Relaxed structures from a DFT study of Al on Ge's site at the 90° Shockley partial in Ge (Fd-3m)

They can include metastable forms and reference structures, such as a clean host or a free molecule. Learned potentials proposed many of the starting structures, and made any amorphous part.

The defect in the dipole's cell (AlGe575, charge -1), relaxed in r2SCAN:
576
Lattice="19.6782 -19.7375 0.0104 21.9969 19.7375 -0.0297 0 0 16.0607" pbc="T T T"
Ge 20.503 -16.854 0.015
Ge 22.784 -16.018 0.013
Ge 15.726 -13.574 0.02
Ge 22.693 -13.559 0.01
Ge 18.044 -12.742 0.014
Ge 24.972 -12.692 0.007
Ge 11.002 -10.292 0.008
Ge 18.019 -10.273 0.01
Ge 24.947 -10.25 0.004
Ge 20.34 -9.451 0.007
Ge 20.373 -6.988 0.008
Ge 27.27 -6.991 -0.005
Ge 15.731 -6.159 0.002
Ge 22.698 -6.163 0.004
Ge 29.577 -6.188 0.018
Ge 8.612 -6.143 0.009
Ge 15.833 -3.69 0.002
Ge 22.804 -3.701 0.004
Ge 29.615 -3.742 0.027
Ge 3.828 -2.877 0.02
Ge 18.206 -2.879 0.002
Ge 25.135 -2.876 -0.005
Ge 18.521 -0.426 0.009
Ge 1.127 0.415 0.03
Ge 20.856 0.418 -0.011
Ge 35.53 2.811 0.022
Ge 7.673 2.919 -0.005
Ge 21.152 2.87 0.001
Ge 14.357 3.021 0.017
Ge 23.499 3.701 0
Ge 37.821 3.692 -0.022
Ge 16.66 3.766 0.003
Ge 30.661 6.08 0.016
Ge 16.721 6.202 0.006
Ge 23.611 6.162 -0.001
Ge 33.008 6.949 0.005
Ge 19.027 7.007 -0.001
Ge 25.954 6.971 0.001
Ge 25.985 9.441 -0.003
Ge 12.159 9.46 -0.013
Ge 19.048 9.454 0.001
Ge 14.458 10.257 0.023
Ge 21.352 10.281 -0.007
Ge 28.318 10.258 0.009
Ge 21.315 12.738 -0.01
Ge 28.29 12.737 -0.005
Ge 16.72 13.51 -0.015
Ge 23.62 13.564 -0.012
Ge 23.522 16.024 -0.013
Ge 18.897 16.831 -0.017
Ge 3.493 -0.413 0.081
Ge 7.949 0.451 0.072
Ge 30.612 3.57 0.062
Ge 14.433 12.69 0.058
Ge 31.925 -2.973 0.155
Ge 13.924 0.643 0.275
Ge 32.491 -0.633 0.694
Ge 11.604 0.65 1.305
Ge 34.815 -0.613 1.727
Ge 11.043 3.003 1.841
Ge 12.197 -6.084 1.943
Ge 12.233 -3.578 1.875
Ge 24.34 0.407 1.938
Ge 8.715 7.07 1.937
Ge 17.037 -16.852 2.02
Ge 19.332 -16.019 2.023
Ge 19.23 -13.56 2.017
Ge 26.124 -13.525 1.999
Ge 14.479 -12.791 2.017
Ge 21.532 -12.733 2.015
Ge 14.507 -10.3 2.01
Ge 21.501 -10.276 2.011
Ge 28.377 -10.246 1.982
Ge 16.839 -9.459 2.019
Ge 30.69 -9.491 2.002
Ge 9.841 -9.437 2.025
Ge 23.803 -9.44 2.012
Ge 30.684 -7.072 2.009
Ge 16.877 -6.981 2.022
Ge 23.832 -6.989 2.011
Ge 9.843 -6.928 2.012
Ge 19.22 -6.168 2.017
Ge 26.141 -6.17 2.004
Ge 5.033 -3.689 2.034
Ge 19.328 -3.701 2.021
Ge 26.232 -3.718 2.005
Ge 35.222 -3.007 2.01
Ge 21.676 -2.874 2.01
Ge 28.542 -2.916 2.042
Ge 7.354 -2.825 2.043
Ge 14.678 -2.816 1.987
Ge 28.797 -0.459 1.961
Ge 21.968 -0.419 1.99
Ge 17.491 0.424 2.039
Ge 39.365 0.42 1.984
Ge 4.264 2.888 2.014
Ge 17.718 2.881 2.015
Ge 24.659 2.86 1.994
Al 34.159 3.508 1.996
Ge 27.054 3.642 1.99
Ge 20.04 3.705 2.011
Ge 6.508 3.77 1.98
Ge 13.271 3.9 1.998
Ge 34.153 6.031 1.989
Ge 27.133 6.125 1.997
Ge 20.146 6.162 2.007
Ge 13.299 6.305 2.011
Ge 29.497 6.916 2.037
Ge 15.609 7.036 2.014
Ge 22.467 6.993 2.005
Ge 29.51 9.422 2.014
Ge 15.611 9.463 2.026
Ge 22.501 9.455 2.004
Ge 17.904 10.281 2.008
Ge 24.823 10.278 2.002
Ge 17.865 12.725 2.007
Ge 24.795 12.745 2
Ge 20.153 13.554 2
Ge 27.116 13.579 2.002
Ge 20.052 16.003 1.991
Ge 22.33 16.848 1.992
Ge 22.013 19.31 2.001
Ge 32.971 -6.275 2.103
Ge 15.177 -0.385 2.085
Ge 4.668 0.436 2.088
Ge 31.721 2.738 2.118
Ge 32.958 -3.852 2.162
Ge 7.082 -0.354 2.196
Ge 31.074 0.358 2.408
Ge 11.74 -0.356 3.608
Ge 35.78 0.368 3.842
Ge 11.13 -2.765 3.909
Ge 38.179 -0.443 3.937
Ge 27.66 0.382 3.94
Ge 9.887 3.856 3.862
Ge 9.872 6.28 3.921
Ge 20.512 -16.85 4.029
Ge 22.79 -16.01 4.031
Ge 15.719 -13.592 4.011
Ge 22.689 -13.559 4.022
Ge 18.038 -12.755 4.021
Ge 24.976 -12.727 4.017
Ge 11.002 -10.301 4.035
Ge 18.019 -10.287 4.019
Ge 24.938 -10.284 4.015
Ge 20.34 -9.462 4.019
Ge 27.23 -9.464 3.998
Ge 13.333 -9.431 4.006
Ge 20.375 -6.999 4.019
Ge 27.234 -7.037 4.01
Ge 13.35 -6.926 3.986
Ge 29.543 -6.304 4.013
Ge 22.695 -6.167 4.017
Ge 8.682 -6.055 4.03
Ge 15.712 -6.131 4.027
Ge 29.571 -3.9 4.026
Ge 36.334 -3.77 4.042
Ge 22.801 -3.709 4.014
Ge 15.788 -3.649 4.035
Ge 8.668 -3.533 4.023
Ge 3.799 -2.887 4.031
Ge 18.183 -2.863 4.03
Ge 25.122 -2.884 4.009
Ge 3.474 -0.423 4.036
Ge 25.348 -0.427 3.987
Ge 1.147 0.424 4.01
Ge 20.873 0.416 4.034
Ge 28.157 2.815 4.045
Ge 35.493 2.831 3.967
Ge 14.293 2.909 3.982
Ge 21.165 2.871 4.015
Ge 7.622 3.018 4.014
Ge 16.605 3.712 4.018
Ge 23.514 3.697 4.003
Ge 37.806 3.672 4.003
Ge 16.698 6.166 4.02
Ge 23.624 6.165 4.006
Ge 33.009 6.934 3.991
Ge 19.009 6.983 4.013
Ge 25.97 6.977 4.001
Ge 12.159 7.074 4.015
Ge 19.037 9.435 4.011
Ge 12.153 9.493 4.022
Ge 26.004 9.457 4.004
Ge 14.466 10.247 4.041
Ge 21.341 10.269 4.012
Ge 28.343 10.292 4.012
Ge 21.306 12.726 4.008
Ge 28.338 12.79 4.005
Ge 16.719 13.526 4.024
Ge 23.608 13.553 4.005
Ge 23.502 16.01 3.999
Ge 18.904 16.845 3.999
Ge 18.501 -0.41 4.087
Ge 14.034 0.447 4.064
Ge 30.595 3.559 4.129
Ge 30.656 6.071 4.076
Ge 14.449 12.669 4.076
Ge 31.8 -3 4.183
Ge 8.05 0.629 4.3
Ge 31.236 -0.647 4.711
Ge 10.359 0.642 5.342
Ge 28.918 -0.644 5.748
Ge 34.895 -0.456 5.948
Ge 39.354 0.411 5.941
Ge 10.922 2.983 5.87
Ge 17.03 -16.861 6.032
Ge 19.328 -16.029 6.041
Ge 19.222 -13.568 6.032
Ge 26.122 -13.509 6.038
Ge 14.549 -12.749 6.022
Ge 21.526 -12.743 6.032
Ge 14.524 -10.269 6.011
Ge 21.491 -10.285 6.03
Ge 28.384 -10.257 6.001
Ge 16.857 -9.45 6.024
Ge 23.794 -9.458 6.022
Ge 30.684 -9.459 6.038
Ge 9.836 -9.438 6.038
Ge 16.889 -6.98 6.022
Ge 23.816 -7.01 6.025
Ge 30.679 -7.039 6.045
Ge 9.841 -6.935 6.037
Ge 19.231 -6.168 6.025
Ge 26.121 -6.204 6.018
Ge 12.191 -6.091 6.009
Ge 26.182 -3.768 6.021
Ge 5.015 -3.71 6.027
Ge 19.341 -3.706 6.024
Ge 12.22 -3.588 5.985
Ge 28.485 -3.021 6.008
Ge 21.688 -2.874 6.023
Ge 35.17 -2.921 6.03
Ge 7.316 -2.821 6.019
Ge 21.984 -0.422 6.035
Ge 24.317 0.422 6.016
Ge 4.271 2.901 6.027
Ge 17.704 2.874 6.029
Ge 24.63 2.875 6.026
Ge 13.232 3.744 5.998
Ge 20.036 3.697 6.02
Ge 26.999 3.684 6.024
Ge 34.338 3.651 6.02
Ge 6.52 3.794 6.042
Ge 34.226 6.132 6.003
Ge 13.267 6.19 6.006
Ge 20.143 6.159 6.02
Ge 27.113 6.154 6.022
Ge 8.731 7.048 5.956
Ge 15.574 6.991 6.029
Ge 22.469 6.982 6.016
Ge 29.471 6.956 6.046
Ge 15.594 9.431 6.045
Ge 22.5 9.445 6.016
Ge 29.499 9.447 6.029
Ge 17.896 10.248 6.02
Ge 24.823 10.264 6.013
Ge 17.869 12.69 6.016
Ge 24.79 12.732 6.01
Ge 20.149 13.555 6.014
Ge 27.108 13.56 6.011
Ge 20.058 16.012 6.01
Ge 22.339 16.852 6.008
Ge 22.039 19.319 5.983
Ge 32.978 -6.265 6.089
Ge 32.953 -3.844 6.142
Ge 14.632 -2.814 6.068
Ge 6.803 -0.383 6.129
Ge 4.5 0.433 6.067
Ge 17.32 0.429 6.096
Ge 31.999 2.807 6.123
Ge 14.894 -0.346 6.203
Ge 32.616 0.392 6.425
Ge 10.228 -0.388 7.62
Ge 10.85 -2.801 7.916
Ge 27.949 0.344 7.851
Ge 36.038 0.383 7.923
Ge 9.89 3.844 7.911
Ge 20.511 -16.854 8.047
Ge 22.79 -16.016 8.045
Ge 15.732 -13.568 8.038
Ge 22.695 -13.558 8.039
Ge 18.051 -12.74 8.042
Ge 24.973 -12.692 8.037
Ge 11.006 -10.3 8.045
Ge 18.019 -10.272 8.039
Ge 24.947 -10.249 8.034
Ge 13.344 -9.458 8.022
Ge 20.341 -9.451 8.038
Ge 27.249 -9.431 8.009
Ge 13.376 -6.969 8
Ge 20.374 -6.988 8.038
Ge 27.269 -6.991 8.025
Ge 15.73 -6.161 8.032
Ge 22.698 -6.163 8.034
Ge 29.576 -6.189 8.048
Ge 8.611 -6.141 8.041
Ge 36.323 -3.797 8.011
Ge 8.526 -3.665 8.029
Ge 15.833 -3.691 8.033
Ge 22.805 -3.701 8.035
Ge 18.205 -2.88 8.032
Ge 25.137 -2.876 8.026
Ge 18.52 -0.427 8.04
Ge 25.522 -0.432 7.959
Ge 38.342 -0.433 7.984
Ge 20.854 0.417 8.021
Ge 28.212 2.813 7.985
Ge 35.52 2.822 8.039
Ge 7.674 2.92 8.024
Ge 21.149 2.87 8.033
Ge 14.356 3.021 8.047
Ge 23.496 3.701 8.032
Ge 37.828 3.702 8.024
Ge 16.659 3.766 8.033
Ge 30.653 6.085 8.041
Ge 16.72 6.202 8.037
Ge 23.61 6.163 8.03
Ge 9.865 6.266 7.965
Ge 33.003 6.93 8.012
Ge 12.164 7.039 8.009
Ge 19.026 7.007 8.029
Ge 25.954 6.972 8.031
Ge 25.983 9.442 8.028
Ge 12.159 9.46 8.017
Ge 19.047 9.454 8.031
Ge 21.351 10.281 8.023
Ge 28.317 10.257 8.038
Ge 21.315 12.738 8.021
Ge 28.29 12.737 8.025
Ge 16.721 13.507 8.015
Ge 23.62 13.564 8.019
Ge 23.523 16.025 8.017
Ge 18.894 16.836 8.014
Ge 29.612 -3.744 8.056
Ge 3.829 -2.877 8.051
Ge 3.495 -0.413 8.113
Ge 1.13 0.415 8.062
Ge 7.95 0.451 8.101
Ge 30.629 3.58 8.061
Ge 14.459 10.257 8.054
Ge 14.433 12.689 8.087
Ge 31.923 -2.982 8.184
Ge 13.924 0.643 8.305
Ge 32.486 -0.638 8.707
Ge 11.604 0.651 9.335
Ge 34.796 -0.63 9.753
Ge 12.232 -3.578 9.905
Ge 11.042 3.003 9.872
Ge 19.233 -13.558 10.048
Ge 26.125 -13.524 10.029
Ge 14.504 -12.8 10.048
Ge 21.536 -12.732 10.045
Ge 14.499 -10.302 10.04
Ge 21.502 -10.274 10.042
Ge 28.377 -10.246 10.013
Ge 16.838 -9.466 10.049
Ge 30.691 -9.492 10.033
Ge 23.805 -9.438 10.043
Ge 30.684 -7.073 10.04
Ge 23.834 -6.986 10.041
Ge 9.843 -6.928 10.042
Ge 19.219 -6.171 10.048
Ge 26.144 -6.167 10.034
Ge 12.197 -6.084 9.973
Ge 26.238 -3.713 10.036
Ge 35.222 -3.019 10.039
Ge 21.676 -2.875 10.04
Ge 14.677 -2.817 10.018
Ge 21.968 -0.42 10.021
Ge 28.811 -0.447 9.991
Ge 24.341 0.406 9.968
Ge 39.367 0.42 10.016
Ge 4.269 2.888 10.044
Ge 17.716 2.881 10.046
Ge 24.659 2.86 10.025
Ge 34.177 3.528 10.031
Ge 27.056 3.643 10.02
Ge 20.037 3.705 10.041
Ge 6.512 3.771 10.01
Ge 13.271 3.9 10.028
Ge 27.131 6.126 10.027
Ge 34.157 6.051 10.022
Ge 20.145 6.163 10.037
Ge 13.299 6.305 10.041
Ge 15.608 7.036 10.045
Ge 22.466 6.994 10.035
Ge 8.716 7.07 9.968
Ge 29.509 9.422 10.044
Ge 22.5 9.456 10.034
Ge 17.905 10.28 10.039
Ge 24.822 10.279 10.032
Ge 17.866 12.723 10.037
Ge 24.795 12.746 10.03
Ge 20.153 13.556 10.03
Ge 27.116 13.58 10.033
Ge 20.05 16.007 10.021
Ge 22.329 16.847 10.022
Ge 22.016 19.31 10.032
Ge 17.047 -16.852 10.051
Ge 19.342 -16.015 10.054
Ge 9.84 -9.44 10.055
Ge 16.874 -6.986 10.052
Ge 32.971 -6.278 10.133
Ge 5.033 -3.688 10.064
Ge 19.327 -3.703 10.051
Ge 28.55 -2.909 10.073
Ge 7.354 -2.823 10.073
Ge 15.176 -0.385 10.115
Ge 4.671 0.436 10.118
Ge 17.49 0.424 10.069
Ge 31.713 2.765 10.145
Ge 29.496 6.916 10.068
Ge 15.611 9.463 10.056
Ge 32.955 -3.854 10.193
Ge 7.084 -0.353 10.227
Ge 31.106 0.355 10.447
Ge 11.74 -0.356 11.638
Ge 11.129 -2.764 11.94
Ge 35.757 0.353 11.858
Ge 9.888 3.856 11.893
Ge 24.977 -12.726 12.047
Ge 24.939 -10.282 12.046
Ge 20.341 -9.461 12.05
Ge 27.231 -9.463 12.028
Ge 13.334 -9.432 12.04
Ge 20.376 -6.999 12.049
Ge 27.235 -7.036 12.04
Ge 13.349 -6.926 12.016
Ge 29.545 -6.303 12.044
Ge 22.696 -6.166 12.047
Ge 22.802 -3.709 12.043
Ge 25.124 -2.883 12.039
Ge 25.352 -0.426 12.016
Ge 38.174 -0.436 11.966
Ge 1.151 0.425 12.04
Ge 27.666 0.383 11.97
Ge 35.483 2.826 12.008
Ge 14.292 2.909 12.012
Ge 21.163 2.871 12.043
Ge 7.623 3.018 12.045
Ge 16.604 3.712 12.049
Ge 23.511 3.698 12.032
Ge 37.81 3.68 12.02
Ge 23.623 6.165 12.036
Ge 9.873 6.28 11.952
Ge 33.003 6.919 12.047
Ge 19.008 6.983 12.043
Ge 25.969 6.978 12.032
Ge 12.16 7.074 12.046
Ge 19.037 9.435 12.042
Ge 26.003 9.458 12.034
Ge 21.34 10.269 12.042
Ge 28.342 10.292 12.044
Ge 21.306 12.727 12.038
Ge 28.338 12.79 12.035
Ge 23.608 13.553 12.035
Ge 23.502 16.01 12.029
Ge 18.9 16.849 12.029
Ge 20.52 -16.849 12.059
Ge 22.796 -16.008 12.06
Ge 15.724 -13.587 12.054
Ge 22.69 -13.558 12.054
Ge 18.045 -12.754 12.054
Ge 11.005 -10.307 12.059
Ge 18.019 -10.286 12.052
Ge 8.681 -6.053 12.059
Ge 15.712 -6.132 12.057
Ge 29.572 -3.898 12.058
Ge 36.334 -3.773 12.073
Ge 15.787 -3.65 12.065
Ge 8.668 -3.532 12.052
Ge 3.799 -2.887 12.06
Ge 18.182 -2.864 12.06
Ge 3.477 -0.423 12.065
Ge 18.5 -0.41 12.116
Ge 14.034 0.447 12.094
Ge 20.872 0.416 12.063
Ge 28.168 2.815 12.068
Ge 30.647 6.077 12.112
Ge 16.698 6.166 12.051
Ge 12.153 9.493 12.052
Ge 14.466 10.247 12.072
Ge 14.449 12.668 12.107
Ge 16.72 13.523 12.055
Ge 31.801 -3 12.216
Ge 30.617 3.571 12.188
Ge 8.05 0.629 12.331
Ge 31.243 -0.645 12.756
Ge 10.36 0.642 13.373
Ge 28.919 -0.642 13.783
Ge 10.922 2.983 13.901
Ge 14.524 -10.268 14.046
Ge 28.384 -10.257 14.031
Ge 26.122 -6.203 14.048
Ge 12.191 -6.091 14.04
Ge 12.22 -3.588 14.015
Ge 28.486 -3.02 14.04
Ge 7.316 -2.822 14.05
Ge 34.895 -0.459 13.982
Ge 24.318 0.422 14.044
Ge 39.354 0.41 13.972
Ge 24.631 2.875 14.049
Ge 13.232 3.744 14.029
Ge 20.036 3.697 14.05
Ge 27.002 3.684 14.049
Ge 13.267 6.19 14.037
Ge 8.731 7.048 13.987
Ge 22.469 6.982 14.046
Ge 22.5 9.445 14.046
Ge 24.823 10.264 14.044
Ge 17.869 12.69 14.048
Ge 24.79 12.732 14.04
Ge 20.149 13.555 14.043
Ge 27.108 13.56 14.041
Ge 20.058 16.012 14.039
Ge 22.339 16.851 14.038
Ge 22.039 19.318 14.009
Ge 17.03 -16.862 14.062
Ge 19.328 -16.029 14.061
Ge 19.222 -13.568 14.067
Ge 26.122 -13.509 14.069
Ge 14.549 -12.748 14.063
Ge 21.526 -12.742 14.063
Ge 21.491 -10.285 14.061
Ge 23.794 -9.457 14.053
Ge 30.684 -9.459 14.068
Ge 9.836 -9.437 14.064
Ge 16.857 -9.45 14.057
Ge 16.889 -6.98 14.053
Ge 23.816 -7.009 14.056
Ge 30.679 -7.039 14.076
Ge 9.841 -6.934 14.061
Ge 32.977 -6.265 14.12
Ge 19.231 -6.168 14.055
Ge 26.183 -3.767 14.052
Ge 5.015 -3.711 14.058
Ge 19.341 -3.706 14.054
Ge 21.688 -2.874 14.053
Ge 35.17 -2.924 14.057
Ge 14.632 -2.814 14.098
Ge 21.984 -0.422 14.064
Ge 4.5 0.433 14.098
Ge 17.32 0.429 14.126
Ge 4.271 2.901 14.059
Ge 17.704 2.874 14.059
Ge 34.343 3.652 14.064
Ge 6.52 3.794 14.073
Ge 34.227 6.133 14.054
Ge 20.144 6.159 14.05
Ge 27.113 6.154 14.051
Ge 15.574 6.991 14.06
Ge 29.471 6.956 14.089
Ge 15.594 9.431 14.076
Ge 29.499 9.447 14.059
Ge 17.896 10.248 14.051
Ge 32.952 -3.844 14.175
Ge 6.803 -0.383 14.159
Ge 14.894 -0.346 14.233
Ge 32.002 2.81 14.184
Ge 32.62 0.393 14.473
Ge 10.228 -0.389 15.651
Ge 10.85 -2.802 15.946
Ge 27.943 0.345 15.884
Ge 36.054 0.387 15.938
Ge 9.889 3.844 15.942
Ge 27.248 -9.431 16.039
Ge 13.377 -6.968 16.03
Ge 36.322 -3.794 16.043
Ge 25.519 -0.432 15.988
Ge 38.345 -0.443 16.012
Ge 28.205 2.815 16.01
Ge 9.865 6.265 15.996
Ge 12.163 7.039 16.039
Ge 13.343 -9.456 16.056
Ge 8.527 -3.667 16.058
